Relaxed structures from a DFT study of these cases:
- tetrakis(dimethylamido)hafnium adsorbed on a full inhibitor layer of acetylacetone (enol) (bound by Hacac + OH* → C5H7O2* + H2O; 2.8 per nm²) on Cu2O(100) with 5.6 bridging OH per nm² (a model of copper's native oxide)
- the reaction [C5H7O2]* + Hf(NMe2)4 → NMe2* + [C5H7O2]Hf(NMe2)3* (Hf(NMe2)4 = tetrakis(dimethylamido)hafnium) at a full inhibitor layer of acetylacetone (enol) (bound by Hacac + OH* → C5H7O2* + H2O; 2.8 per nm²) on Cu2O(100) with 5.6 bridging OH per nm² (a model of copper's native oxide)
- the reaction O-H* + Hf(NMe2)4 → O-Hf(NMe2)3* + HNMe2 (Hf(NMe2)4 = tetrakis(dimethylamido)hafnium) at a full inhibitor layer of acetylacetone (enol) (bound by Hacac + OH* → C5H7O2* + H2O; 2.8 per nm²) on Cu2O(100) with 5.6 bridging OH per nm² (a model of copper's native oxide)
- the reaction Hf(NMe2)4 → Hf(NMe2)3* + NMe2* (Hf(NMe2)4 = tetrakis(dimethylamido)hafnium) at a full inhibitor layer of acetylacetone (enol) (bound by Hacac + OH* → C5H7O2* + H2O; 2.8 per nm²) on Cu2O(100) with 5.6 bridging OH per nm² (a model of copper's native oxide)
- tetrakis(dimethylamido)hafnium adsorbed on a full inhibitor layer of acetylacetone (enol) (bound by Hacac + OH* → C5H7O2* + H2O; 2.8 per nm²), less one molecule per cell, on Cu2O(100) with 5.6 bridging OH per nm² (a model of copper's native oxide)
- the reaction O-H* + Hf(NMe2)4 → O-Hf(NMe2)3* + HNMe2 (Hf(NMe2)4 = tetrakis(dimethylamido)hafnium) at a full inhibitor layer of acetylacetone (enol) (bound by Hacac + OH* → C5H7O2* + H2O; 2.8 per nm²), less one molecule per cell, on Cu2O(100) with 5.6 bridging OH per nm² (a model of copper's native oxide)
- the reaction [C5H7O2]* + Hf(NMe2)4 → NMe2* + [C5H7O2]Hf(NMe2)3* (Hf(NMe2)4 = tetrakis(dimethylamido)hafnium) at a full inhibitor layer of acetylacetone (enol) (bound by Hacac + OH* → C5H7O2* + H2O; 2.8 per nm²), less one molecule per cell, on Cu2O(100) with 5.6 bridging OH per nm² (a model of copper's native oxide)
- the reaction Hf(NMe2)4 → Hf(NMe2)3* + NMe2* (Hf(NMe2)4 = tetrakis(dimethylamido)hafnium) at a full inhibitor layer of acetylacetone (enol) (bound by Hacac + OH* → C5H7O2* + H2O; 2.8 per nm²), less one molecule per cell, on Cu2O(100) with 5.6 bridging OH per nm² (a model of copper's native oxide)

They can include metastable forms and reference structures, such as a clean host or a free molecule. Learned potentials proposed many of the starting structures, and made any amorphous part.

A slab (C23Cu64H58HfN4O43), relaxed in r2SCAN+rVV10 with the first 56 atoms held:
193
Lattice="11.9648 0 0 0 11.9648 0 0 0 30" pbc="T T F"
H 2.984 0.804 6.008
H 8.967 0.816 6.012
H 5.975 3.802 6.002
H 11.955 3.81 6.005
H 2.991 6.791 6.003
H 8.97 6.787 6
H 5.982 9.79 6.003
H 11.963 9.783 6.015
O 5.976 2.989 6.521
O 11.957 2.994 6.521
O 2.989 5.976 6.522
O 8.971 5.975 6.521
O 5.98 8.975 6.521
O 11.962 8.967 6.53
O 2.984 11.954 6.526
O 8.966 11.963 6.525
Cu 1.565 0.014 7.71
Cu 4.402 0.014 7.711
Cu 7.549 0.019 7.712
Cu 10.384 0.017 7.71
Cu 1.411 3.013 7.706
Cu 4.558 3.011 7.706
Cu 7.394 3.013 7.707
Cu 10.54 3.014 7.707
Cu 1.57 6.001 7.707
Cu 4.406 5.999 7.709
Cu 7.552 5.999 7.706
Cu 10.388 6.001 7.708
Cu 1.416 8.988 7.714
Cu 4.563 8.997 7.707
Cu 7.397 8.995 7.708
Cu 10.542 8.988 7.713
O 5.975 0.001 8.656
O 2.984 2.989 8.651
O 8.967 2.991 8.653
O 5.98 5.982 8.652
O 11.962 5.983 8.652
O 2.992 8.972 8.655
O 8.968 8.971 8.656
O 11.957 11.963 8.655
Cu 2.983 1.487 9.713
Cu 5.978 1.505 9.71
Cu 8.969 1.488 9.714
Cu 11.959 1.503 9.708
Cu 2.985 4.491 9.708
Cu 5.98 4.481 9.716
Cu 8.97 4.493 9.71
Cu 11.96 4.482 9.714
Cu 2.989 7.469 9.715
Cu 5.978 7.486 9.708
Cu 8.969 7.469 9.718
Cu 11.961 7.485 9.71
Cu 2.986 10.476 9.71
Cu 5.977 10.463 9.717
Cu 8.969 10.476 9.71
Cu 11.958 10.46 9.715
O 0 2.987 10.786
O 5.979 2.983 10.781
O 3.035 5.976 10.783
O 8.982 5.986 10.784
O 6.052 8.975 10.794
O 11.81 8.969 10.793
O 3.123 11.96 10.794
O 8.886 11.961 10.792
Cu 1.43 8.928 11.739
Cu 10.388 0.007 11.841
Cu 4.49 2.845 11.846
Cu 7.488 2.948 11.832
Cu 7.441 5.897 11.789
Cu 10.535 5.929 11.794
Cu 4.535 8.963 11.841
Cu 1.571 11.918 11.785
Cu 1.47 2.91 11.878
Cu 10.497 2.986 11.888
Cu 1.578 5.905 11.893
Cu 4.519 5.935 11.864
Cu 4.599 11.826 11.923
Cu 10.361 8.873 11.965
Cu 7.434 8.959 12.022
Cu 7.492 11.849 11.987
O 2.956 8.925 12.768
O 0.007 11.953 12.763
O 2.984 2.784 12.903
O 8.974 2.971 12.898
O 0.052 5.85 12.891
O 6.005 5.881 12.934
O 8.906 8.954 13.111
O 6.039 11.61 13.081
Cu 5.864 7.677 13.502
Cu 9.005 4.666 13.628
Cu 3.243 4.434 13.676
Cu 0.141 7.475 13.732
Cu 0.082 10.371 13.677
Cu 3.014 10.491 13.745
Cu 6.025 1.355 13.792
Cu 0.125 1.485 13.807
Cu 5.999 4.254 13.762
Cu 3.151 7.394 13.835
Cu 3.154 1.231 13.863
Cu 9.039 1.487 13.986
Cu -0.001 4.352 14.004
Cu 9.107 10.558 13.967
Cu 5.955 9.961 14.114
O 9.129 6.353 14.308
Cu 8.059 8.198 14.653
H 9.946 6.348 14.829
O 0.222 8.95 14.838
O 6.039 2.828 14.922
O 3.356 5.837 14.934
O 0.2 2.812 15.11
O 3.16 11.793 15.066
O 9.215 0.027 15.162
H 1.14 8.972 15.178
H 6.923 2.857 15.34
H 4.029 11.671 15.475
H 6.836 5.829 15.733
O 8.63 2.727 15.813
O 2.755 8.471 15.757
H 6.292 11.789 15.812
O 11.467 5.467 15.85
H 5.527 7.029 15.851
H 4.383 9.26 15.854
O 5.319 9.532 15.888
H 2.934 3.491 16.074
H 11.02 10.361 16.059
C 3.183 5.605 16.208
C 6.442 6.665 16.328
C 9.7 0.036 16.379
H 0.433 0.565 16.351
C 0.408 2.697 16.395
H 4.566 4.008 16.41
H 2.002 1.296 16.539
N 7.436 7.752 16.455
C 3.517 4.22 16.648
H 8.989 6.311 16.554
C 6.185 0.3 16.79
H 5.193 0.785 16.837
H 6.921 1.111 16.83
C 0.955 1.386 16.848
C 2.452 7.9 16.848
C 10.317 10.722 16.816
C 9.04 2.382 16.947
H 9.533 9.96 16.896
C 11.712 5.038 17
C 2.734 6.545 17.114
C 8.602 7.153 17.132
C 9.631 1.123 17.227
C 0.2 3.722 17.293
H 6.183 6.249 17.318
H 9.394 7.89 17.263
H 0.696 8.887 17.464
H 3.33 4.069 17.71
H 8.945 4.363 17.721
H 11.5 6.99 17.847
Hf 6.347 9.272 17.773
H 10.818 10.815 17.777
H 0.888 1.267 17.929
C 1.708 8.727 17.851
H 2.181 9.706 17.933
N 6.384 11.325 17.867
C 8.829 3.343 18.085
H 2.553 6.186 18.116
H 8.327 6.777 18.125
H 10.037 0.978 18.219
C 11.495 5.955 18.178
H 0.41 3.496 18.331
H 7.795 3.234 18.43
H 10.519 5.746 18.626
H 1.639 8.255 18.83
H 9.492 3.156 18.929
H 0.282 5.802 18.954
H 5.025 6.521 19.02
N 4.805 8.621 18.988
H 8.801 11.008 19.017
C 6.412 0.091 19.119
H 7.237 0.82 19.139
H 5.479 0.662 19.263
N 7.797 9.19 19.288
H 4.217 10.62 19.337
H 9.845 9.666 19.539
C 4.62 7.337 19.624
C 8.842 10.118 19.642
H 3.552 7.124 19.783
C 4.23 9.652 19.84
H 7.139 7.289 19.943
H 6.531 11.383 19.968
H 3.194 9.405 20.111
H 8.865 7.584 20.173
C 7.869 8.062 20.191
H 5.093 7.297 20.618
H 8.755 10.435 20.696
H 4.788 9.765 20.784
H 7.686 8.364 21.236

A slab (C23Cu64H58HfN4O43), relaxed in r2SCAN+rVV10 with the first 56 atoms held:
193
Lattice="11.9648 0 0 0 11.9648 0 0 0 30" pbc="T T F"
H 2.984 0.804 6.008
H 8.967 0.816 6.012
H 5.975 3.802 6.002
H 11.955 3.81 6.005
H 2.991 6.791 6.003
H 8.97 6.787 6
H 5.982 9.79 6.003
H 11.963 9.783 6.015
O 5.976 2.989 6.521
O 11.957 2.994 6.521
O 2.989 5.976 6.522
O 8.971 5.975 6.521
O 5.98 8.975 6.521
O 11.962 8.967 6.53
O 2.984 11.954 6.526
O 8.966 11.963 6.525
Cu 1.565 0.014 7.71
Cu 4.402 0.014 7.711
Cu 7.549 0.019 7.712
Cu 10.384 0.017 7.71
Cu 1.411 3.013 7.706
Cu 4.558 3.011 7.706
Cu 7.394 3.013 7.707
Cu 10.54 3.014 7.707
Cu 1.57 6.001 7.707
Cu 4.406 5.999 7.709
Cu 7.552 5.999 7.706
Cu 10.388 6.001 7.708
Cu 1.416 8.988 7.714
Cu 4.563 8.997 7.707
Cu 7.397 8.995 7.708
Cu 10.542 8.988 7.713
O 5.975 0.001 8.656
O 2.984 2.989 8.651
O 8.967 2.991 8.653
O 5.98 5.982 8.652
O 11.962 5.983 8.652
O 2.992 8.972 8.655
O 8.968 8.971 8.656
O 11.957 11.963 8.655
Cu 2.983 1.487 9.713
Cu 5.978 1.505 9.71
Cu 8.969 1.488 9.714
Cu 11.959 1.503 9.708
Cu 2.985 4.491 9.708
Cu 5.98 4.481 9.716
Cu 8.97 4.493 9.71
Cu 11.96 4.482 9.714
Cu 2.989 7.469 9.715
Cu 5.978 7.486 9.708
Cu 8.969 7.469 9.718
Cu 11.961 7.485 9.71
Cu 2.986 10.476 9.71
Cu 5.977 10.463 9.717
Cu 8.969 10.476 9.71
Cu 11.958 10.46 9.715
O 0.012 2.986 10.79
O 5.951 2.989 10.777
O 3.06 5.974 10.785
O 9.027 5.983 10.789
O 6.037 8.974 10.805
O 11.79 8.969 10.788
O 3.095 11.962 10.787
O 8.891 11.961 10.786
Cu 1.407 8.937 11.731
Cu 10.385 0.031 11.843
Cu 7.464 2.993 11.816
Cu 10.591 5.907 11.789
Cu 7.492 6.031 11.803
Cu 4.508 8.948 11.832
Cu 1.549 11.941 11.781
Cu 4.464 2.923 11.85
Cu 1.48 2.955 11.887
Cu 10.494 2.983 11.876
Cu 1.622 5.889 11.919
Cu 4.541 6.057 11.873
Cu 4.578 11.878 11.893
Cu 7.43 8.95 12.019
Cu 10.354 8.875 11.971
Cu 7.492 11.883 11.972
O -0.001 0.022 12.77
O 2.927 8.891 12.765
O 2.983 2.909 12.939
O 8.955 2.985 12.87
O 0.096 5.79 12.915
O 6.044 6.175 12.927
O 8.898 8.908 13.117
O 6.019 11.773 13.054
Cu 9.116 4.662 13.613
Cu 0.052 10.38 13.648
Cu 5.958 1.536 13.729
Cu 6.004 4.495 13.692
Cu 3.296 4.561 13.712
Cu 0.164 7.435 13.726
Cu 2.988 10.482 13.7
Cu 3.097 1.309 13.83
Cu 0.156 1.52 13.808
Cu 2.947 7.344 13.829
Cu 9.077 1.477 13.926
Cu 5.781 7.724 13.944
Cu 5.723 10.176 13.991
Cu 9.149 10.507 13.96
Cu 0.037 4.338 14.085
O 9.372 6.319 14.329
Cu 8.28 8.118 14.739
O 6.006 3.035 14.825
O 0.199 8.943 14.792
H 10.138 6.233 14.915
O 3.383 5.92 15.035
O 3.064 11.824 14.983
O 9.318 0.015 15.101
H 1.11 8.998 15.144
O 0.252 2.788 15.172
H 6.886 3.017 15.255
H 3.904 11.724 15.45
H 7.396 5.67 15.543
O 5.394 8.931 15.452
H 6.563 11.576 15.541
H 4.419 8.867 15.59
O 8.549 2.676 15.747
O 2.72 8.548 15.826
O 11.568 5.407 16.032
H 5.88 6.5 15.978
H 2.929 3.57 16.148
H 10.967 10.27 16.085
H 5.316 0.688 16.23
C 9.752 0.044 16.334
H 0.505 0.474 16.252
C 3.155 5.682 16.298
C 6.907 6.298 16.298
C 6.2 0.069 16.468
C 0.44 2.602 16.45
H 4.549 4.099 16.529
N 7.666 7.552 16.516
H 2.036 1.215 16.617
C 3.493 4.298 16.743
H 9.437 6.401 16.691
H 6.97 0.784 16.793
C 0.967 1.265 16.848
C 10.322 10.732 16.837
C 9.001 2.369 16.876
C 2.309 7.95 16.867
H 9.497 10.033 17.019
C 9.649 1.143 17.165
C 11.773 4.913 17.162
H 6.863 5.702 17.219
C 2.632 6.614 17.175
C 8.887 7.164 17.242
H 0.395 8.73 17.249
C 0.233 3.579 17.399
H 9.54 8.022 17.398
N 5.937 11.04 17.475
H 8.935 4.353 17.64
Hf 6.395 9.034 17.573
H 3.28 4.138 17.799
C 1.368 8.718 17.752
H 1.701 9.754 17.833
H 10.865 10.87 17.771
H 0.819 1.071 17.909
C 8.774 3.339 18.004
H 11.463 6.804 18.13
H 10.047 1.02 18.163
H 2.386 6.256 18.164
H 8.641 6.745 18.227
H 7.725 3.266 18.31
H 0.415 3.295 18.428
C 11.533 5.754 18.395
H 4.486 0.153 18.582
H 1.245 8.278 18.739
H 8.19 11.447 18.686
C 5.5 11.7 18.692
H 6.119 6.218 18.847
N 5.066 8.05 18.773
H 9.404 3.139 18.87
H 10.593 5.452 18.865
H 6.166 0.571 18.954
H 0.355 5.604 19.136
N 7.765 9.43 19.088
H 3.769 9.677 19.12
H 4.395 6.088 19.182
C 5.279 6.728 19.321
C 8.378 10.689 19.443
H 5.495 11.014 19.542
C 4.093 8.747 19.589
H 9.47 10.59 19.559
H 3.199 8.128 19.743
H 7.616 7.499 19.94
C 8.102 8.46 20.108
H 9.189 8.273 20.156
H 5.487 6.77 20.401
H 7.999 11.062 20.409
H 4.492 8.985 20.589
H 7.797 8.81 21.108

A slab (C15Cu64H34O43), relaxed in r2SCAN+rVV10 with the first 56 atoms held:
156
Lattice="11.9648 0 0 0 11.9648 0 0 0 27.5" pbc="T T F"
H 2.984 0.804 6.008
H 8.967 0.816 6.012
H 5.975 3.802 6.002
H 11.955 3.81 6.005
H 2.991 6.791 6.003
H 8.97 6.787 6
H 5.982 9.79 6.003
H 11.963 9.783 6.015
O 5.976 2.989 6.521
O 11.957 2.994 6.521
O 2.989 5.976 6.522
O 8.971 5.975 6.521
O 5.98 8.975 6.521
O 11.962 8.967 6.53
O 2.984 11.954 6.526
O 8.966 11.963 6.525
Cu 1.565 0.014 7.71
Cu 4.402 0.014 7.711
Cu 7.549 0.019 7.711
Cu 10.384 0.017 7.71
Cu 1.411 3.013 7.706
Cu 4.558 3.011 7.706
Cu 7.394 3.013 7.707
Cu 10.54 3.014 7.707
Cu 1.57 6.001 7.706
Cu 4.406 5.999 7.708
Cu 7.552 5.999 7.706
Cu 10.388 6.001 7.708
Cu 1.416 8.988 7.714
Cu 4.563 8.997 7.706
Cu 7.397 8.995 7.708
Cu 10.542 8.988 7.713
O 5.975 0.001 8.656
O 2.984 2.989 8.651
O 8.967 2.991 8.653
O 5.98 5.982 8.652
O 11.962 5.983 8.652
O 2.992 8.972 8.655
O 8.968 8.971 8.656
O 11.957 11.963 8.655
Cu 2.983 1.487 9.713
Cu 5.978 1.505 9.71
Cu 8.969 1.488 9.714
Cu 11.959 1.503 9.708
Cu 2.985 4.491 9.708
Cu 5.98 4.481 9.716
Cu 8.97 4.493 9.71
Cu 11.96 4.482 9.714
Cu 2.989 7.469 9.715
Cu 5.978 7.486 9.708
Cu 8.969 7.469 9.718
Cu 11.961 7.485 9.71
Cu 2.986 10.476 9.71
Cu 5.977 10.463 9.717
Cu 8.969 10.476 9.71
Cu 11.958 10.46 9.715
O 3.03 0 10.793
O 6.03 2.991 10.791
O 11.914 2.99 10.786
O 2.973 5.974 10.794
O 9.002 5.977 10.796
O 0.029 8.97 10.787
O 5.904 8.971 10.784
O 8.951 11.963 10.788
Cu 4.512 2.953 11.821
Cu 7.41 8.933 11.822
Cu 10.488 8.912 11.831
Cu 1.526 11.908 11.85
Cu 1.426 2.96 11.864
Cu 7.525 2.992 11.867
Cu 10.48 2.998 11.931
Cu 1.524 5.991 11.927
Cu 4.445 5.99 11.892
Cu 7.494 5.98 11.858
Cu 10.497 5.976 11.882
Cu 1.506 8.97 11.88
Cu 4.427 8.969 11.879
Cu 4.522 11.949 11.88
Cu 7.515 11.95 11.926
Cu 10.425 11.932 11.876
O 2.98 2.903 12.832
O 8.942 8.903 12.82
O 5.976 6.013 12.905
O 11.961 11.874 12.874
O 8.986 2.982 12.98
O 0.019 5.984 12.968
O 2.965 8.979 12.988
O 6.012 11.934 12.976
Cu 3.003 4.498 13.737
Cu 3.058 1.378 13.842
Cu 0.041 1.499 13.785
Cu 6.053 4.432 13.832
Cu 8.966 7.387 13.843
Cu 9.062 10.469 13.754
Cu 6.038 1.568 13.877
Cu 8.958 4.6 13.872
Cu 0.088 7.567 13.919
Cu 5.893 7.562 13.888
Cu 0.077 10.342 13.882
Cu 5.868 10.361 13.913
Cu 3.033 10.592 13.889
Cu 9.039 1.427 14.009
Cu 0.059 4.429 14
Cu 2.941 7.406 14
O 6.108 3.018 15.019
O 3.109 0.036 15.114
O 0.099 2.856 15.075
O 3.063 5.826 15.058
O 8.989 6.02 15.061
O 0.168 8.983 15.124
O 5.766 8.952 15.103
O 9.094 11.804 15.059
H 7.006 3.012 15.406
H 9.886 6.004 15.448
H 3.993 0.033 15.507
H 4.859 8.921 15.453
H 1.069 8.981 15.492
O 8.715 2.521 15.883
O 11.594 5.53 15.853
O 2.933 8.538 15.947
H 2.694 3.548 16.241
H 4.419 3.87 16.314
C 3.206 5.609 16.332
H 8.276 9.602 16.329
H 10.038 9.715 16.308
C 9.027 11.587 16.346
H 11.625 0.612 16.362
H 1.383 0.947 16.407
C 0.145 2.678 16.367
C 3.447 4.188 16.712
C 9.13 10.152 16.743
C 0.413 1.276 16.799
C 8.716 2.009 17.03
C 11.69 5.056 17.013
C 2.983 7.987 17.082
C 8.88 0.623 17.288
C 11.953 3.692 17.295
C 3.156 6.602 17.298
H 3.424 4.039 17.79
H 9.143 10.027 17.824
H 0.395 1.17 17.883
H 8.88 3.912 17.971
H 0.195 6.861 18.03
H 10.465 6.411 18.101
C 8.465 2.93 18.195
C 11.483 6.013 18.157
H 1.986 9.529 18.156
H 8.864 0.307 18.323
H 7.384 3.046 18.315
H 0.062 3.403 18.334
H 3.249 6.272 18.323
C 2.864 8.893 18.28
H 3.733 9.556 18.305
H 8.873 2.547 19.129
H 11.637 5.558 19.134
H 2.8 8.351 19.221

A slab (C15Cu64H34O43), relaxed in r2SCAN+rVV10 with the first 56 atoms held:
156
Lattice="11.9648 0 0 0 11.9648 0 0 0 27.5" pbc="T T F"
H 2.984 0.804 6.008
H 8.967 0.816 6.012
H 5.975 3.802 6.002
H 11.955 3.81 6.005
H 2.991 6.791 6.003
H 8.97 6.787 6
H 5.982 9.79 6.003
H 11.963 9.783 6.015
O 5.976 2.989 6.521
O 11.957 2.994 6.521
O 2.989 5.976 6.522
O 8.971 5.975 6.521
O 5.98 8.975 6.521
O 11.962 8.967 6.53
O 2.984 11.954 6.526
O 8.966 11.963 6.525
Cu 1.565 0.014 7.71
Cu 4.402 0.014 7.711
Cu 7.549 0.019 7.711
Cu 10.384 0.017 7.71
Cu 1.411 3.013 7.706
Cu 4.558 3.011 7.706
Cu 7.394 3.013 7.707
Cu 10.54 3.014 7.707
Cu 1.57 6.001 7.706
Cu 4.406 5.999 7.708
Cu 7.552 5.999 7.706
Cu 10.388 6.001 7.708
Cu 1.416 8.988 7.714
Cu 4.563 8.997 7.706
Cu 7.397 8.995 7.708
Cu 10.542 8.988 7.713
O 5.975 0.001 8.656
O 2.984 2.989 8.651
O 8.967 2.991 8.653
O 5.98 5.982 8.652
O 11.962 5.983 8.652
O 2.992 8.972 8.655
O 8.968 8.971 8.656
O 11.957 11.963 8.655
Cu 2.983 1.487 9.713
Cu 5.978 1.505 9.71
Cu 8.969 1.488 9.714
Cu 11.959 1.503 9.708
Cu 2.985 4.491 9.708
Cu 5.98 4.481 9.716
Cu 8.97 4.493 9.71
Cu 11.96 4.482 9.714
Cu 2.989 7.469 9.715
Cu 5.978 7.486 9.708
Cu 8.969 7.469 9.718
Cu 11.961 7.485 9.71
Cu 2.986 10.476 9.71
Cu 5.977 10.463 9.717
Cu 8.969 10.476 9.71
Cu 11.958 10.46 9.715
O 3.024 0 10.79
O 0.005 2.988 10.79
O 5.974 2.99 10.794
O 2.955 5.974 10.79
O 8.958 5.978 10.793
O 0.018 8.971 10.785
O 5.97 8.97 10.786
O 8.982 11.963 10.791
Cu 7.499 2.986 11.83
Cu 7.473 8.946 11.835
Cu 1.453 2.982 11.917
Cu 4.478 2.98 11.867
Cu 10.509 3.003 11.902
Cu 1.51 5.99 11.922
Cu 4.4 5.99 11.917
Cu 7.453 5.974 11.859
Cu 10.459 5.97 11.863
Cu 10.498 8.935 11.859
Cu 1.512 8.968 11.854
Cu 4.488 8.964 11.866
Cu 1.538 11.931 11.867
Cu 4.522 11.924 11.864
Cu 7.535 11.95 11.915
Cu 10.448 11.958 11.894
O 2.978 2.963 12.938
O 8.986 2.981 12.908
O 5.936 5.99 12.913
O 11.952 5.969 12.932
O 8.977 8.948 12.886
O 2.998 8.959 12.922
O 0.019 11.918 12.899
O 6.019 11.897 12.944
Cu 0.018 1.518 13.849
Cu 6.056 1.533 13.838
Cu 6.067 4.4 13.815
Cu 8.923 4.582 13.836
Cu 9.086 10.502 13.847
Cu 3.184 1.389 13.858
Cu 2.979 4.524 13.905
Cu 2.995 7.387 13.933
Cu 8.958 7.393 13.857
Cu 0.038 7.543 13.891
Cu 6.007 7.541 13.885
Cu 6.095 10.335 13.904
Cu 0.078 10.359 13.862
Cu 3.152 10.518 13.899
Cu 9.096 1.437 13.955
Cu 0.014 4.413 13.954
O 6.15 2.973 14.981
O 8.916 5.996 15.041
O 0.063 2.892 15.109
O 6.136 8.931 15.11
O 0.129 8.973 15.07
O 9.168 11.879 15.108
O 3.328 11.959 15.068
O 3.03 5.913 15.156
H 7.049 2.966 15.369
H 4.231 11.95 15.413
H 9.797 5.957 15.461
H 7.023 8.846 15.487
H 1.028 8.944 15.45
O 8.733 2.62 15.782
O 11.515 5.557 15.792
O 2.779 8.654 15.762
H 4.789 4.13 16.234
H 1.836 1.205 16.301
C 3.58 5.887 16.349
C 0.446 2.822 16.358
H 10.524 9.976 16.368
C 9.383 11.784 16.394
H 0.166 0.725 16.54
H 3.129 3.857 16.741
H 8.807 9.759 16.653
C 0.907 1.481 16.816
C 3.977 4.54 16.845
C 3.462 8.351 16.774
C 9.04 2.238 16.937
C 0.055 5.233 16.896
C 9.66 10.404 16.891
C 3.803 7.016 17.114
C 0.465 3.911 17.211
H 4.901 9.825 17.187
C 9.367 0.895 17.262
H 0.791 7.133 17.472
H 9.258 4.236 17.632
C 3.968 9.471 17.638
H 3.257 10.297 17.627
H 1.069 1.451 17.893
H 4.292 4.57 17.887
C 0.217 6.32 17.923
C 8.998 3.26 18.041
H 9.826 10.383 17.966
H 4.319 6.86 18.052
H 0.845 3.732 18.208
H 11.197 6.725 18.17
H 9.596 0.678 18.297
H 7.973 3.322 18.419
H 4.178 9.155 18.659
H 0.712 5.983 18.832
H 9.655 3.007 18.873

A slab (C23Cu64H58HfN4O43), relaxed in r2SCAN+rVV10 with the first 56 atoms held:
193
Lattice="11.9648 0 0 0 11.9648 0 0 0 30" pbc="T T F"
H 2.984 0.804 6.008
H 8.967 0.816 6.012
H 5.975 3.802 6.002
H 11.955 3.81 6.005
H 2.991 6.791 6.003
H 8.97 6.787 6
H 5.982 9.79 6.003
H 11.963 9.783 6.015
O 5.976 2.989 6.521
O 11.957 2.994 6.521
O 2.989 5.976 6.522
O 8.971 5.975 6.521
O 5.98 8.975 6.521
O 11.962 8.967 6.53
O 2.984 11.954 6.526
O 8.966 11.963 6.525
Cu 1.565 0.014 7.71
Cu 4.402 0.014 7.711
Cu 7.549 0.019 7.712
Cu 10.384 0.017 7.71
Cu 1.411 3.013 7.706
Cu 4.558 3.011 7.706
Cu 7.394 3.013 7.707
Cu 10.54 3.014 7.707
Cu 1.57 6.001 7.707
Cu 4.406 5.999 7.709
Cu 7.552 5.999 7.706
Cu 10.388 6.001 7.708
Cu 1.416 8.988 7.714
Cu 4.563 8.997 7.707
Cu 7.397 8.995 7.708
Cu 10.542 8.988 7.713
O 5.975 0.001 8.656
O 2.984 2.989 8.651
O 8.967 2.991 8.653
O 5.98 5.982 8.652
O 11.962 5.983 8.652
O 2.992 8.972 8.655
O 8.968 8.971 8.656
O 11.957 11.963 8.655
Cu 2.983 1.487 9.713
Cu 5.978 1.505 9.71
Cu 8.969 1.488 9.714
Cu 11.959 1.503 9.708
Cu 2.985 4.491 9.708
Cu 5.98 4.481 9.716
Cu 8.97 4.493 9.71
Cu 11.96 4.482 9.714
Cu 2.989 7.469 9.715
Cu 5.978 7.486 9.708
Cu 8.969 7.469 9.718
Cu 11.961 7.485 9.71
Cu 2.986 10.476 9.71
Cu 5.977 10.463 9.717
Cu 8.969 10.476 9.71
Cu 11.958 10.46 9.715
O 5.973 2.99 10.771
O 11.958 2.992 10.792
O 2.969 5.977 10.786
O 9.019 5.977 10.787
O 0.027 8.966 10.791
O 6.049 8.97 10.782
O 3.028 11.963 10.799
O 8.834 11.963 10.813
Cu 1.457 0.011 11.77
Cu 4.469 2.932 11.814
Cu 7.469 2.928 11.829
Cu 7.496 6.032 11.816
Cu 4.486 6.064 11.814
Cu 1.555 8.98 11.826
Cu 4.546 8.967 11.82
Cu 7.55 9.016 11.833
Cu 10.352 0.048 11.855
Cu 1.457 2.993 11.896
Cu 10.5 2.965 11.911
Cu 1.519 5.921 11.911
Cu 10.514 5.942 11.869
Cu 10.507 8.998 11.877
Cu 4.48 11.854 11.948
Cu 7.419 11.863 12.023
O 11.912 0.061 12.834
O 8.954 2.872 12.886
O 2.994 2.972 12.899
O 5.987 6.116 12.861
O 3.069 9.014 12.891
O 9.007 9.103 12.944
O 0.025 5.856 12.966
O 5.918 11.688 13.095
Cu 3.263 4.654 13.625
Cu 5.964 4.465 13.683
Cu 8.954 7.447 13.734
Cu 0.1 10.392 13.706
Cu 2.731 1.393 13.782
Cu 5.873 1.453 13.77
Cu 8.904 4.49 13.753
Cu 0.171 7.471 13.834
Cu 2.829 10.591 13.801
Cu 0.015 1.611 13.875
Cu 3.103 7.495 13.911
Cu 6.054 7.666 13.858
Cu 9.148 1.389 13.989
Cu 9.417 10.576 13.961
Cu 11.79 4.364 14.079
O 5.888 2.998 14.797
O 8.886 5.979 14.832
O 0.317 8.967 14.91
Cu 5.358 11.21 14.853
O 2.245 11.963 14.898
O 3.238 5.988 14.991
H 7.09 9.334 15.03
O 6.186 9.003 15.138
H 1.237 9.014 15.209
O 9.539 11.948 15.219
O -0.001 2.892 15.284
H 6.745 2.965 15.274
H 9.74 5.968 15.316
H 2.816 0.029 15.676
O 8.376 2.47 15.742
H 2.352 3.663 15.836
H 5.442 6.096 15.756
O 11.307 5.606 15.851
H 8.971 9.215 15.977
H 4.046 3.866 16.224
C 2.948 5.663 16.217
H 11.829 11.043 16.247
H 7.058 5.618 16.272
C 10.005 0.128 16.435
O 3.605 8.546 16.442
H 0.768 0.828 16.484
C 3.039 4.206 16.494
H 8.147 7.733 16.454
C 0.196 2.882 16.571
C 6.045 5.855 16.635
H 7.286 11.835 16.661
H 6.145 1.229 16.753
H 10.518 10.055 16.802
N 5.252 11.258 16.792
H 3.844 0.881 16.895
C 8.841 2.293 16.896
C 8.6 8.643 16.859
C 10.952 11.046 16.903
C 11.45 5.232 17.044
C 6.358 0.214 17.115
C 0.875 1.683 17.141
H 5.646 4.926 17.077
C 9.664 1.192 17.246
H 1.946 1.895 17.217
C 2.551 6.57 17.186
C 2.736 7.962 17.177
H 3.183 11.196 17.206
Hf 5.666 8.988 17.333
C 4.044 11.857 17.346
C 11.87 3.938 17.417
H 9.493 8.343 17.42
H 2.828 3.969 17.534
H 8.613 4.308 17.525
H 1.176 9.354 17.475
N 6.045 6.944 17.575
N 7.667 9.367 17.688
H 11.453 7.219 17.799
C 8.492 3.307 17.944
H 11.261 11.208 17.934
H 0.513 1.454 18.143
H 2.068 6.147 18.058
C 11.151 6.226 18.13
C 1.907 8.816 18.089
H 6.527 0.28 18.203
H 10.071 1.182 18.248
H 7.431 3.202 18.192
H 10.067 6.251 18.292
H 4.128 0.076 18.425
H 7.899 6.372 18.421
H 0.081 3.76 18.471
H 2.546 9.548 18.584
H 8.774 10.972 18.574
C 6.853 6.574 18.715
H 1.362 8.228 18.825
C 8.271 10.026 18.821
H 9.08 3.205 18.855
H 11.626 5.975 19.078
H 6.48 5.652 19.194
N 4.943 9.217 19.285
H 9.02 9.376 19.303
H 4.306 7.217 19.442
H 6.873 7.363 19.468
H 7.515 10.257 19.573
H 5.516 11.213 19.66
C 4.385 8.117 20.052
C 5.014 10.376 20.145
H 3.384 8.363 20.443
H 4.015 10.724 20.463
H 5.009 7.881 20.929
H 5.571 10.153 21.07
